Relaxed point defects in Zn3Mg2S4Te (P21)

Each is one defect in a periodic cell, named by the atoms that it adds and removes. Nearby atoms may have rearranged, and its site needn't be the most stable one. Unless it was free, the lattice is the bulk crystal's, which may come from another functional.

One S vacancy (Mg12S23Te6Zn18, charge +2), relaxed in r2SCAN:
59
Lattice="-6.9535 -6.4756 0.0064 -3.4706 6.4756 -9.9889 3.4829 -6.4756 -9.9953" pbc="T T T"
Te -5.849 -7.26 -18.004
Zn -1.386 0.025 -17.997
Mg -2.414 -3.245 -16.116
S -4.702 -4.103 -15.998
S -2.404 -0.773 -16.039
Zn -4.567 -6.456 -15.878
Zn 1.227 -3.196 -14.113
Zn -5.239 -3.024 -14.11
Mg -1.079 -1.037 -14.06
S -5.661 -7.318 -14.017
Mg -1.07 -6.308 -14.042
S -1.114 -3.761 -14.02
S -5.699 -0.817 -14.011
Te -4.512 -10.471 -11.963
S -2.098 -7.274 -12.036
S -9.085 -0.8 -11.991
Te -4.593 2.47 -12.045
Mg -4.514 -6.92 -11.9
Te -4.603 -4.1 -11.919
Zn -2.122 -3.197 -11.887
S -2.174 -0.849 -11.943
Mg -4.547 -0.309 -11.892
Zn -2.358 3.499 -11.462
S -1.09 -10.513 -10.067
Zn -1.05 -6.433 -10.143
Zn -1.057 0.004 -10.095
Zn -8.017 0.108 -10.102
S -8.021 -4.104 -10.013
S -1.066 -4.087 -10.044
S -5.864 -7.34 -9.886
S 1.098 -7.32 -9.928
Zn 1.089 -3.219 -9.884
S -5.88 -0.815 -9.909
Zn -5.895 3.293 -9.863
Zn -5.911 -3.127 -9.825
Mg -2.435 -9.991 -8.079
Mg -2.475 -3.626 -8.073
S -4.757 2.365 -8.051
Te -2.409 -7.219 -8.019
Zn -4.9 -6.369 -7.992
S 2.142 -4.105 -7.981
S -4.865 -4.045 -7.971
Te -2.356 -0.821 -7.984
Zn -4.858 0.03 -7.987
Mg -2.371 2.895 -7.991
Mg 0.709 -2.935 -6.498
S -5.843 -7.136 -5.966
S -1.288 -4.089 -5.964
S -5.825 -0.663 -5.972
Zn -1.108 -6.42 -5.891
S -8.12 -4.061 -5.938
Mg -5.848 -3.129 -5.919
Zn -1.118 0.097 -5.853
Zn -2.412 -3.077 -4.177
Mg -4.53 -6.42 -4.035
S -4.556 -3.967 -4.005
S -2.283 -0.763 -4.035
Zn -5.486 -3.136 -2.029
Mg -1.091 -0.303 -1.95

One S vacancy (Mg12S23Te6Zn18, charge -2), loosely relaxed in r2SCAN:
59
Lattice="-6.9535 -6.4756 0.0064 -3.4706 6.4756 -9.9889 3.4829 -6.4756 -9.9953" pbc="T T T"
Mg -5.668 -3.935 -18.335
Zn -1.384 0.039 -17.944
Te -5.966 -7.525 -17.812
S -4.675 -4.118 -15.987
Mg -2.381 -3.197 -16.032
S -2.424 -0.721 -15.944
Zn -4.635 -6.466 -15.837
Zn -5.82 -3.205 -14.172
Mg -1.037 -6.398 -14.064
S -8.032 -3.966 -13.981
S -1.022 -3.924 -14.044
Zn 1.238 -3.189 -14.045
S -5.757 -0.849 -14.044
Mg -1.086 0.04 -14.027
S -5.739 -7.305 -13.937
S -2.118 -7.159 -12.045
Te -4.574 -3.994 -11.964
Zn -2.05 -3.188 -12.044
S -2.175 -0.84 -12.007
Te -4.511 2.447 -12.012
Zn -2.043 3.364 -11.98
Te -4.29 -10.4 -11.909
Mg -4.512 -6.818 -11.885
S -9.057 -0.783 -11.888
Mg -4.616 -0.347 -11.903
Zn -1.016 -6.356 -10.163
Zn -6.445 3.304 -10.242
S -1.048 -4.003 -10.076
Zn -1.071 0.04 -10.146
S -8.056 -4.093 -10.038
S -5.875 -7.324 -9.885
S 1.114 -7.236 -9.911
Zn 1.166 -3.237 -9.861
S -6.016 -0.812 -9.919
Zn -5.928 -3.133 -9.821
Zn -8.248 0.525 -9.833
S -5.067 2.423 -8.189
Te -2.35 -7.41 -8.097
Mg -2.405 -3.506 -8.083
S -4.721 -10.564 -7.956
Zn -4.821 -6.452 -7.981
S -4.791 -4.086 -7.981
Te -2.446 -0.7 -7.988
Zn -5.05 0.107 -8.038
Mg -2.582 2.704 -8.041
S -5.817 -7.216 -5.972
S -1.193 -4.085 -6.04
Mg 1.124 -3.219 -5.969
S -5.866 -0.726 -5.98
Zn -1.172 -6.455 -5.93
S -8.158 -4.116 -5.942
Mg -5.863 -3.203 -5.936
Zn -1.075 0.029 -5.824
Zn -2.329 -3.224 -4.163
Mg -4.578 -6.413 -3.961
S -4.542 -3.953 -4.018
S -2.23 -0.843 -3.999
Mg -1.021 -0.259 -1.896
Zn -4.917 -3.054 -1.709

One S vacancy (Mg12S23Te6Zn18, charge +1, atomic moments summing to 0.3 μB), loosely relaxed in r2SCAN:
59
Lattice="-6.9535 -6.4756 0.0064 -3.4706 6.4756 -9.9889 3.4829 -6.4756 -9.9953" pbc="T T T"
Te -5.855 -7.264 -18.017
Zn -1.395 0.051 -17.996
Mg -2.491 -3.233 -16.05
S -2.414 -0.761 -16.034
Zn -4.588 -6.411 -15.89
S -4.777 -4.077 -15.949
Zn 1.227 -3.214 -14.111
Zn -5.908 -3.128 -14.142
Mg -1.071 -0.947 -14.06
S -5.647 -7.337 -14.024
Mg -1.067 -6.318 -14.047
S -1.113 -3.777 -14.022
S -5.741 -0.807 -14.028
Zn -2.023 -9.609 -12.027
S -2.118 -7.264 -12.038
Te -4.657 -4.038 -12.014
S -9.075 -0.785 -12.025
Te -4.528 2.472 -12.025
Te -4.523 -10.485 -11.935
Mg -4.529 -6.838 -11.902
Zn -2.16 -3.207 -11.927
S -2.177 -0.852 -11.945
Mg -4.567 -0.331 -11.93
Zn -2.128 3.421 -11.801
S -1.069 -10.526 -10.088
Zn -1.06 -6.429 -10.143
S -8.002 -4.078 -10.055
S -1.088 -4.08 -10.064
Zn -1.044 0.04 -10.111
Zn -8.007 0.081 -10.128
S -5.861 -7.324 -9.893
S 1.094 -7.309 -9.932
S -5.867 -0.825 -9.91
Zn -5.868 3.3 -9.87
Zn -5.853 -3.166 -9.83
Zn 1.061 -3.194 -9.83
Mg -2.428 -10.037 -8.082
Te -2.388 -7.24 -8.014
Zn -4.886 -6.394 -7.98
S -4.795 -4.052 -7.959
Mg -2.378 -3.582 -8.023
Te -2.386 -0.786 -8.004
Zn -4.885 0.067 -7.99
S -4.797 2.403 -8.007
Mg -2.39 2.887 -8.037
S 2.127 -4.085 -7.943
S -5.837 -7.185 -5.975
S -8.127 -4.075 -5.959
S -5.845 -0.653 -5.976
Zn -1.127 -6.391 -5.867
S -1.151 -4.047 -5.932
Mg -5.859 -3.123 -5.95
Mg 1.125 -3.147 -5.935
Zn -1.095 0.06 -5.881
Zn -2.367 -3.114 -4.161
Mg -4.54 -6.375 -4.068
S -4.555 -3.921 -4.023
S -2.275 -0.775 -4.047
Mg -1.079 -0.326 -1.955

One S vacancy (Mg12S23Te6Zn18, charge -1, atomic moments summing to 0.5 μB), relaxed in r2SCAN:
59
Lattice="-6.9535 -6.4756 0.0064 -3.4706 6.4756 -9.9889 3.4829 -6.4756 -9.9953" pbc="T T T"
Mg -5.711 -3.871 -18.276
Zn -1.442 0.028 -17.974
Te -5.91 -7.347 -17.911
S -4.68 -4.096 -15.983
Mg -2.385 -3.204 -15.986
S -2.393 -0.729 -15.953
Zn -4.59 -6.434 -15.82
Zn -5.828 -3.195 -14.152
Zn 1.211 -3.185 -14.057
S -5.731 -7.303 -13.969
Mg -1.041 -6.429 -14.035
S -1.03 -3.952 -14.019
S -8.048 -3.945 -13.976
S -5.745 -0.844 -14.036
Mg -1.076 0.059 -14.027
S -2.101 -7.278 -12.014
Te -4.57 -4.005 -11.965
Zn -2.054 -3.186 -12.038
S -2.158 -0.835 -12.011
Te -4.553 2.471 -11.986
Zn -2.055 3.366 -11.972
Te -4.331 -10.432 -11.904
Mg -4.501 -6.835 -11.899
S -9.058 -0.763 -11.914
Mg -4.582 -0.323 -11.924
Zn -1.055 -6.372 -10.149
S -1.056 -4.025 -10.078
Zn -1.063 0.047 -10.146
Zn -6.43 3.227 -10.142
S -8.05 -4.073 -10.046
Zn -8.131 0.391 -9.971
S -5.868 -7.321 -9.899
S 1.064 -7.307 -9.926
Zn 1.142 -3.22 -9.854
S -5.974 -0.785 -9.922
Zn -5.915 -3.137 -9.823
Te -2.357 -7.403 -8.073
Mg -2.405 -3.516 -8.076
S -5.03 2.445 -8.144
Mg -2.551 2.808 -8.072
S -4.736 -10.576 -7.967
Zn -4.829 -6.451 -7.985
S -4.797 -4.083 -7.97
Te -2.431 -0.712 -8.007
Zn -4.985 0.119 -8.017
S -5.839 -7.195 -5.98
S -8.182 -4.068 -5.965
S -1.191 -4.099 -6.029
Mg 1.115 -3.199 -5.975
S -5.849 -0.721 -5.98
Zn -1.15 -6.465 -5.917
Mg -5.865 -3.198 -5.916
Zn -1.098 0.067 -5.856
Zn -2.329 -3.216 -4.172
Mg -4.563 -6.409 -3.999
S -4.544 -3.948 -3.969
S -2.227 -0.84 -4.027
Mg -1.055 -0.3 -1.909
Zn -5.031 -3.18 -1.667

One Te vacancy (Mg12S24Te5Zn18, charge +2), relaxed in r2SCAN:
59
Lattice="-6.9535 -6.4756 0.0064 -3.4706 6.4756 -9.9889 3.4829 -6.4756 -9.9953" pbc="T T T"
Te -5.853 -7.259 -18.006
Zn -1.412 0.063 -17.982
Mg -2.402 -3.135 -15.958
S -2.37 -0.698 -15.979
Zn -4.579 -6.45 -15.864
S -4.667 -4.089 -15.93
Zn -6.081 -3.008 -14.559
Zn 1.121 -3.175 -14.216
Mg -1.059 -6.455 -14.064
Mg -1.067 0.055 -14.059
S -5.738 -7.291 -14.019
S -8.047 -3.956 -13.985
S -1.097 -3.974 -14.032
S -5.712 -0.849 -14.005
Te -4.569 -10.439 -11.985
S -2.135 -7.277 -12.021
Zn -1.533 -3.058 -12.015
S -2.134 -0.871 -12.024
S -9.084 -0.802 -12.017
Te -4.553 2.462 -11.969
Zn -2.079 3.359 -12.017
Mg -4.537 -7.5 -11.927
Mg -4.528 -0.308 -11.927
S -1.062 -10.548 -10.081
Zn -1.075 -6.473 -10.116
S -8.044 -4.087 -10.111
S -1.106 -4.098 -10.061
Zn -1.083 0.024 -10.122
Zn -8.023 0.064 -10.139
S -5.878 -7.307 -9.905
S 1.089 -7.304 -9.923
S -5.853 -0.854 -9.932
Zn 1.062 -3.202 -9.78
Zn -5.876 3.3 -9.833
Zn -6.171 -3.038 -9.437
Mg -2.389 -10.076 -8.074
Mg -2.441 2.879 -8.066
Te -2.386 -7.275 -7.993
Zn -4.878 -6.45 -7.966
S -4.807 -4.092 -7.991
Mg -2.412 -3.533 -8.038
Te -2.392 -0.765 -8.007
Zn -4.89 0.075 -7.98
S -4.837 2.404 -7.958
S 2.149 -4.072 -7.943
S -5.843 -7.197 -5.976
S -8.143 -4.071 -5.993
S -1.239 -4.079 -5.963
S -5.857 -0.723 -6.002
Zn -1.099 -6.407 -5.879
Mg -5.854 -3.186 -5.927
Mg 1.026 -3.18 -5.949
Zn -1.095 0.061 -5.867
Zn -2.355 -3.164 -4.129
Mg -4.548 -6.398 -4.047
S -4.555 -3.945 -4.002
S -2.248 -0.822 -4.038
Zn -5.474 -3.161 -2.011
Mg -1.072 -0.358 -1.946

One Te vacancy (Mg12S24Te5Zn18, charge -2), relaxed in r2SCAN:
59
Lattice="-6.9535 -6.4756 0.0064 -3.4706 6.4756 -9.9889 3.4829 -6.4756 -9.9953" pbc="T T T"
Te -5.866 -7.239 -17.995
Mg -5.917 -3.633 -18.009
Zn -1.432 0.066 -17.968
Mg -2.371 -3.214 -15.971
S -4.663 -4.086 -15.94
S -2.349 -0.725 -15.949
Zn -4.585 -6.416 -15.824
S -1.027 -3.949 -14.064
Zn 1.156 -3.099 -14.062
Mg -1.116 -6.399 -14.034
S -7.864 -3.927 -13.95
S -5.711 -0.812 -13.972
Mg -1.045 0.127 -13.995
S -5.683 -7.216 -13.916
Zn -4.851 -3.095 -13.714
Zn -2.701 -3.08 -12.552
Zn -2.155 -9.59 -11.993
S -2.285 -7.218 -12.014
S -9.088 -0.835 -11.986
S -2.158 -0.798 -12.019
Te -4.552 2.557 -11.97
Zn -1.954 3.262 -12.031
Te -4.605 -10.534 -11.931
Mg -4.539 -0.232 -11.903
Mg -4.66 -6.312 -11.781
Zn -5.526 -4.132 -10.453
S -1.298 -4.039 -10.21
S -1.111 -10.536 -10.081
Zn -1.151 -6.351 -10.142
S -8.014 -4.111 -10.065
Zn -7.924 0.027 -10.141
Zn -1.092 0.026 -10.122
S -5.837 -0.924 -9.976
S -5.901 -7.388 -9.858
S 1.019 -7.283 -9.907
Zn 0.872 -3.245 -9.87
Zn -5.921 3.313 -9.833
Mg -2.414 -3.626 -8.075
Zn -4.928 0.022 -8.08
Mg -2.364 2.895 -8.074
Te -2.376 -7.298 -7.975
S -4.799 -4.141 -8.007
S 2.063 -4.072 -7.975
Te -2.398 -0.799 -7.969
S -4.793 2.395 -8.011
Zn -4.897 -6.463 -7.933
S -1.19 -4.072 -5.952
Mg -5.85 -3.2 -6.023
S -5.855 -0.726 -6.008
S -5.878 -7.216 -5.922
S -8.162 -4.038 -5.931
Zn -1.105 -6.425 -5.816
Mg 1.148 -3.224 -5.837
Zn -1.129 0.083 -5.841
Zn -2.389 -3.181 -4.143
Mg -4.539 -6.434 -4.012
S -4.611 -3.935 -3.992
S -2.308 -0.825 -4.024
Mg -1.082 -0.397 -1.928

One Te vacancy (Mg12S24Te5Zn18, charge -1, atomic moments summing to 0.5 μB), relaxed in r2SCAN:
59
Lattice="-6.9535 -6.4756 0.0064 -3.4706 6.4756 -9.9889 3.4829 -6.4756 -9.9953" pbc="T T T"
Te -5.86 -7.235 -18.01
Mg -5.901 -3.62 -17.981
Zn -1.431 0.102 -17.995
Mg -2.37 -3.213 -15.991
S -2.335 -0.724 -15.985
S -4.654 -4.08 -15.882
Zn -4.58 -6.407 -15.836
Mg -1.11 -6.402 -14.054
S -1.076 -3.947 -14.051
Zn 1.13 -3.114 -14.07
S -5.666 -0.918 -13.957
Mg -1.058 0.08 -14.008
S -5.687 -7.22 -13.931
S -7.809 -3.957 -13.921
Zn -5.012 -3.289 -13.566
Zn -2.64 -3.237 -12.345
Te -4.6 -10.536 -11.964
Zn -2.151 -9.594 -11.99
S -2.283 -7.207 -12.027
S -2.187 -0.874 -12.031
S -9.086 -0.841 -12.012
Te -4.55 2.538 -11.981
Zn -1.972 3.268 -12.047
Mg -4.628 -6.245 -11.876
Mg -4.536 -0.237 -11.92
Zn -1.136 -6.367 -10.161
S -1.284 -4.029 -10.238
Zn -5.739 -3.494 -10.155
Zn -7.966 0.01 -10.152
S -1.112 -10.555 -10.073
S -8.045 -4.119 -10.073
Zn -1.111 0.001 -10.143
S -5.866 -7.277 -9.952
S -5.84 -0.986 -9.98
S 1.029 -7.289 -9.919
Zn 0.92 -3.173 -9.936
Zn -5.926 3.304 -9.844
Mg -2.369 -3.635 -8.066
Mg -2.395 2.897 -8.06
Te -2.371 -7.279 -7.987
Zn -4.891 -6.448 -7.972
S -4.785 -4.108 -8.023
S 2.062 -4.031 -8.009
Te -2.382 -0.817 -7.982
Zn -4.909 -0.018 -8.047
S -4.809 2.354 -8.027
S -5.853 -7.205 -5.952
Mg -5.858 -3.216 -5.995
S -5.861 -0.749 -6.015
S -1.159 -4.095 -5.94
S -8.172 -4.048 -5.939
Zn -1.091 -6.46 -5.806
Mg 1.186 -3.223 -5.839
Zn -1.118 0.077 -5.847
Zn -2.385 -3.184 -4.162
Mg -4.488 -6.462 -4.027
S -4.597 -3.959 -3.987
S -2.303 -0.832 -4.041
Mg -1.085 -0.391 -1.947

One Te vacancy (Mg12S24Te5Zn18, charge -3, atomic moments summing to 0.4 μB), loosely relaxed in r2SCAN:
59
Lattice="-6.9535 -6.4756 0.0064 -3.4706 6.4756 -9.9889 3.4829 -6.4756 -9.9953" pbc="T T T"
Te -5.849 -7.216 -17.977
Mg -5.872 -3.635 -17.855
Zn -1.417 0.08 -17.947
S -2.358 -0.718 -15.954
Mg -2.437 -3.2 -15.865
Zn -4.554 -6.364 -15.803
S -4.701 -4.063 -15.726
S -0.917 -3.977 -14.12
Zn 1.226 -3.091 -14.112
Mg -1.08 -6.411 -14.05
S -8.101 -3.967 -13.988
S -5.687 -0.834 -13.988
Mg -1.068 0.106 -13.978
S -5.677 -7.224 -13.933
Zn -4.808 -3.251 -13.052
Zn -2.478 -3.34 -12.364
Te -4.574 -10.537 -11.958
Zn -2.118 -9.622 -11.995
S -2.211 -7.271 -12.03
S -2.131 -0.862 -12.006
S -9.086 -0.826 -11.995
Te -4.632 2.523 -11.974
Zn -2.057 3.264 -12.045
Mg -4.573 -6.228 -11.854
Mg -4.53 -0.33 -11.913
Zn -5.83 -3.923 -10.855
S -1.223 -4.061 -10.218
Zn -1.089 0.037 -10.158
Zn -1.133 -6.394 -10.146
S -8.148 -4.1 -10.063
Zn -7.934 0.053 -10.141
S -1.151 -10.524 -10.016
S -5.872 -7.343 -9.924
S 1.051 -7.282 -9.899
Zn 0.946 -3.202 -9.887
S -5.841 -0.837 -9.923
Zn -5.949 3.306 -9.826
S -4.831 -4.101 -8.182
Mg -2.461 -3.606 -8.141
Te -2.374 -7.289 -7.981
Zn -4.89 -6.405 -8.005
S 2.094 -4.055 -7.978
Te -2.396 -0.787 -7.989
Zn -4.922 0.089 -8.038
S -4.844 2.454 -7.953
Mg -2.413 2.924 -8.035
Mg -5.797 -3.218 -6.123
S -5.844 -7.195 -5.974
S -8.105 -4.051 -5.974
S -1.252 -4.054 -6.016
S -5.839 -0.739 -6.003
Mg 1.067 -3.208 -5.897
Zn -1.098 0.068 -5.879
Zn -1.116 -6.411 -5.799
Zn -2.415 -3.198 -4.171
Mg -4.486 -6.468 -4.032
S -4.63 -3.96 -4.036
S -2.27 -0.839 -4.048
Mg -1.075 -0.4 -1.939

One Mg vacancy (Mg11S24Te6Zn18, charge -2), relaxed in r2SCAN:
59
Lattice="-6.9535 -6.4756 0.0064 -3.4706 6.4756 -9.9889 3.4829 -6.4756 -9.9953" pbc="T T T"
Te -5.865 -7.257 -18.009
Zn -1.408 0.064 -17.96
S -2.374 -0.704 -15.974
Zn -4.584 -6.423 -15.861
S -4.687 -4.077 -15.937
Mg -2.404 -3.165 -15.925
Zn 1.121 -3.186 -14.11
Zn -5.83 -3.069 -14.103
S -5.722 -7.319 -14.027
Mg -1.08 -6.41 -14.033
S -8.03 -3.952 -13.989
S -1.095 -3.952 -13.99
S -5.723 -0.797 -13.996
Mg -1.084 0.048 -13.988
Te -4.568 -10.57 -11.968
S -2.145 -7.337 -12.022
Te -4.565 -4.007 -11.968
Zn -2.091 -3.066 -11.992
S -9.07 -0.839 -12.015
S -2.137 -0.798 -12.027
Te -4.564 2.388 -11.966
Zn -2.113 3.276 -11.992
Mg -4.552 -6.775 -11.933
Zn -1.07 0.039 -10.225
S -1.079 -10.555 -10.058
Zn -1.084 -6.43 -10.146
S -8.01 -4.069 -10.056
S -1.093 -4.076 -10.073
Zn -7.937 0.014 -10.147
S -5.849 -7.327 -9.905
S 1.071 -7.304 -9.897
Zn 1.067 -3.202 -9.858
Zn -5.878 -3.081 -9.851
S -5.831 -0.798 -9.935
Zn -5.845 3.273 -9.889
Mg -2.41 2.877 -8.068
Mg -2.393 -10.052 -8.041
Te -2.378 -7.25 -8.012
Zn -4.887 -6.413 -7.98
S -4.808 -4.068 -7.968
S 2.143 -4.06 -7.961
Mg -2.403 -3.544 -8.045
Te -2.389 -0.749 -8.022
Zn -4.948 0.054 -8.031
S -4.824 2.418 -7.947
S -5.851 -7.192 -5.976
S -8.162 -4.067 -5.958
S -1.218 -4.065 -5.962
S -5.851 -0.715 -5.972
Mg -5.869 -3.179 -5.949
Mg 1.073 -3.188 -5.922
Zn -1.11 0.053 -5.885
Zn -1.152 -6.436 -5.792
Zn -2.335 -3.201 -4.067
S -2.283 -0.829 -4.061
Mg -4.485 -6.444 -4.042
S -4.58 -3.958 -4.012
Zn -5.551 -3.22 -2.003
Mg -1.066 -0.53 -1.948

One Mg vacancy (Mg11S24Te6Zn18, charge -1, atomic moments summing to 0.6 μB), relaxed in r2SCAN:
59
Lattice="-6.9535 -6.4756 0.0064 -3.4706 6.4756 -9.9889 3.4829 -6.4756 -9.9953" pbc="T T T"
Te -5.862 -7.272 -17.99
Mg -5.875 -3.581 -18.02
Zn -1.407 0.031 -17.972
S -2.377 -0.705 -15.977
S -4.695 -4.056 -15.922
Mg -2.406 -3.166 -15.915
Zn -4.588 -6.404 -15.842
Zn 1.112 -3.179 -14.12
Zn -5.805 -3.039 -14.075
S -5.721 -7.317 -14.021
Mg -1.067 -6.418 -14.034
S -1.094 -3.951 -13.98
S -8.011 -3.942 -14.011
S -5.714 -0.736 -13.99
Mg -1.07 0.051 -14.004
Te -4.566 -10.496 -11.965
Zn -2.061 -9.665 -12.005
S -2.136 -7.321 -12.019
Te -4.55 -3.992 -11.966
Zn -2.082 -3.042 -11.992
S -9.127 -0.888 -12.005
S -2.148 -0.751 -12.023
Te -4.559 2.355 -11.98
Zn -2.005 3.241 -12.001
Mg -4.547 -6.769 -11.931
Zn -1.051 0.033 -10.205
S -1.116 -10.585 -10.071
Zn -1.066 -6.438 -10.143
S -1.084 -4.078 -10.084
Zn -7.971 -0.019 -10.128
S -8.001 -4.071 -10.043
S -5.833 -0.765 -9.955
S 1.095 -7.372 -9.938
S -5.842 -7.323 -9.901
Zn -5.865 -3.069 -9.86
Zn 1.06 -3.19 -9.839
Zn -5.915 3.211 -9.82
Mg -2.408 -3.547 -8.065
Te -2.378 -7.255 -8.017
Zn -4.886 -6.397 -7.984
S -4.815 -4.054 -7.973
S 2.141 -4.093 -7.977
Te -2.394 -0.758 -8.026
Zn -4.945 0.04 -8.02
Mg -2.4 2.863 -8.046
S -4.819 2.406 -7.939
S -5.852 -7.197 -5.988
S -1.207 -4.061 -5.982
Mg -5.884 -3.179 -5.95
Mg 1.086 -3.185 -5.95
S -5.858 -0.713 -5.968
S -8.166 -4.096 -5.937
Zn -1.116 0.022 -5.882
Zn -1.139 -6.42 -5.824
Zn -2.387 -3.24 -4.144
Mg -4.52 -6.47 -4.039
S -4.601 -3.984 -4.007
S -2.258 -0.882 -4.02
Mg -1.074 -0.317 -1.945

One Zn vacancy (Mg12S24Te6Zn17, charge -2), relaxed in r2SCAN:
59
Lattice="-6.9535 -6.4756 0.0064 -3.4706 6.4756 -9.9889 3.4829 -6.4756 -9.9953" pbc="T T T"
Te -5.853 -7.292 -17.994
Mg -5.874 -3.584 -18.023
Zn -1.392 0.046 -17.963
S -2.356 -0.709 -15.959
S -4.673 -4.076 -15.936
Mg -2.382 -3.175 -15.918
Zn -4.598 -6.429 -15.84
Zn -5.832 -3.185 -14.089
Zn 1.124 -3.188 -14.118
S -5.737 -7.319 -14.008
Mg -1.079 -6.446 -14.035
S -1.079 -3.991 -14.003
S -8.051 -3.942 -13.999
S -5.734 -0.823 -14.023
Mg -1.101 0.041 -13.939
Te -4.562 -10.526 -11.964
Zn -2.072 -9.661 -12.007
S -2.147 -7.318 -12.003
Te -4.56 -4.038 -11.958
Zn -2.077 -3.116 -12.021
S -2.155 -0.856 -12.015
S -9.082 -0.796 -12.023
Te -4.544 2.471 -11.97
Mg -4.593 -6.841 -11.86
Mg -4.478 -0.375 -11.928
Zn -1.995 3.322 -11.939
S -1.087 -10.547 -10.065
Zn -1.078 -6.414 -10.118
S -1.077 -4.081 -10.071
S -8.013 -4.048 -10.085
Zn -8.002 0.038 -10.125
S -5.875 -7.337 -9.902
S 1.09 -7.316 -9.913
S -5.844 -0.8 -9.897
Zn -5.948 -3.166 -9.832
Zn 1.082 -3.125 -9.832
Zn -5.876 3.275 -9.832
Zn -4.921 -6.443 -8.053
Mg -2.402 -3.415 -8.073
Te -2.312 -0.664 -8.134
Mg -2.365 2.772 -8.113
Te -2.377 -7.268 -7.989
S -4.782 -4.072 -7.979
S 2.148 -4.092 -7.963
Zn -4.79 0.02 -7.94
S -4.821 2.408 -7.946
S -5.864 -7.185 -5.989
S -1.217 -4.058 -5.979
Mg -5.873 -3.2 -5.976
Mg 1.079 -3.169 -5.953
S -5.871 -0.733 -5.971
Zn -1.103 -6.414 -5.873
S -8.161 -4.071 -5.944
Zn -1.174 0.024 -5.932
Mg -4.553 -6.423 -4.069
Zn -2.355 -3.189 -4.122
S -4.575 -3.956 -4.015
S -2.27 -0.844 -4.032
Mg -1.07 -0.372 -1.949

One Zn vacancy (Mg12S24Te6Zn17, charge -1, atomic moments summing to 0.6 μB), relaxed in r2SCAN:
59
Lattice="-6.9535 -6.4756 0.0064 -3.4706 6.4756 -9.9889 3.4829 -6.4756 -9.9953" pbc="T T T"
Te -5.845 -7.234 -17.989
Mg -5.87 -3.592 -18.019
Zn -1.402 0.056 -17.957
S -4.663 -4.074 -15.932
Mg -2.38 -3.165 -15.921
S -2.349 -0.702 -15.942
Zn -4.579 -6.419 -15.834
Zn -5.83 -3.194 -14.086
Zn 1.119 -3.185 -14.109
S -5.728 -7.319 -14.006
Mg -1.093 -6.424 -14.031
S -8.044 -3.958 -13.977
S -1.088 -3.971 -13.998
S -5.738 -0.831 -14.039
Mg -1.102 0.029 -13.895
Te -4.565 -10.525 -11.962
Zn -2.077 -9.651 -12.005
S -2.18 -7.311 -12.013
Zn -2.09 -3.129 -12.011
S -9.085 -0.822 -12.013
Mg -4.502 -0.365 -11.96
Te -4.554 2.471 -11.976
Te -4.572 -4.052 -11.945
S -2.173 -0.86 -11.931
Zn -1.998 3.292 -11.92
Mg -4.644 -6.852 -11.826
S -1.086 -10.541 -10.069
Zn -1.071 -6.437 -10.147
S -1.051 -4.102 -10.105
Zn -8.015 0.051 -10.136
S -8.039 -4.101 -10.041
S 1.098 -7.315 -9.921
S -5.86 -0.823 -9.936
S -5.959 -7.341 -9.837
Zn -5.964 -3.191 -9.833
Zn 1.089 -3.142 -9.819
Zn -5.881 3.282 -9.845
Mg -2.376 -3.614 -8.113
Te -2.309 -0.764 -8.107
Mg -2.366 2.927 -8.105
Te -2.365 -7.27 -8.007
Zn -4.887 -6.444 -8.043
S -4.784 -4.067 -7.976
S 2.149 -4.086 -7.952
Zn -4.874 0.09 -8.044
S -4.794 2.427 -7.96
S -5.824 -7.188 -5.982
S -1.215 -4.055 -5.981
S -8.163 -4.039 -5.965
Mg -5.862 -3.186 -5.97
S -5.816 -0.713 -6.024
Zn -1.097 -6.416 -5.876
Mg 1.091 -3.183 -5.931
Zn -1.052 0.104 -5.907
Zn -2.358 -3.184 -4.128
S -2.269 -0.823 -4.116
Mg -4.544 -6.413 -4.041
S -4.575 -3.945 -4.011
Mg -1.077 -0.377 -1.98

One interstitial S atom (Mg12S25Te6Zn18, charge -2), loosely relaxed in r2SCAN:
61
Lattice="-6.9535 -6.4756 0.0064 -3.4706 6.4756 -9.9889 3.4829 -6.4756 -9.9953" pbc="T T T"
Te -5.971 -7.42 -18.044
Zn -1.46 0.009 -17.983
S -4.867 -3.971 -15.984
S -2.427 -0.828 -16.003
Mg -2.458 -3.344 -15.907
Zn -5.075 -6.296 -15.847
Zn 1.081 -3.204 -14.171
Zn -5.911 -3.122 -14.103
Mg -1.236 0.056 -14.067
S -5.963 -7.333 -13.963
S -1.067 -4.097 -14.014
S -8.106 -3.955 -14.037
S -5.696 -0.801 -13.961
Mg -4.38 -6.846 -12.154
S -1.984 -7.337 -12.093
Te -4.541 -4.04 -12.058
Zn -2.124 3.334 -12.058
Te -4.552 -10.473 -11.975
Zn -2.014 -9.683 -11.956
Zn -2.018 -3.235 -12.039
S -2.149 -0.869 -12.04
S -8.987 -0.814 -11.973
Te -4.607 2.489 -11.997
Mg -4.519 -0.288 -11.825
Zn -0.741 0.157 -10.438
Zn -1.071 -6.366 -10.174
S -7.967 -3.986 -10.225
S -5.64 -7.353 -10.117
S -1.07 -10.607 -10.012
S -1.176 -4.013 -9.992
Zn -7.966 -0.021 -10.024
S 1.055 -7.355 -9.913
Zn -5.823 -3.185 -9.893
Zn 1.001 -3.199 -9.895
S -5.782 -0.844 -9.774
Zn -5.847 3.21 -9.781
Te -1.915 -0.463 -8.31
Mg -2.492 -10.012 -8.109
Te -2.363 -7.259 -8.065
Zn -4.865 -6.458 -8.102
Mg -2.351 2.545 -8.091
S -4.894 -4.18 -8.047
S 2.084 -4.114 -8.011
Mg -2.587 -3.184 -7.862
S -4.818 2.259 -7.901
Zn -4.989 -0.154 -7.624
S -3.818 -1.711 -6.229
S -5.713 -7.226 -6.025
S -1.208 -4.108 -5.978
Mg 1.038 -3.18 -5.998
Zn -1.138 -6.447 -5.887
S -8.091 -4.032 -5.93
Mg -5.833 -2.987 -5.944
Zn -0.963 0.083 -5.884
S -6.451 -0.495 -5.755
Zn -2.458 -3.022 -4.286
Mg -4.416 -0.181 -4.299
Mg -4.515 -6.424 -4.042
S -4.595 -4.014 -3.937
S -1.959 -0.743 -3.909
Mg -0.94 -0.303 -1.798
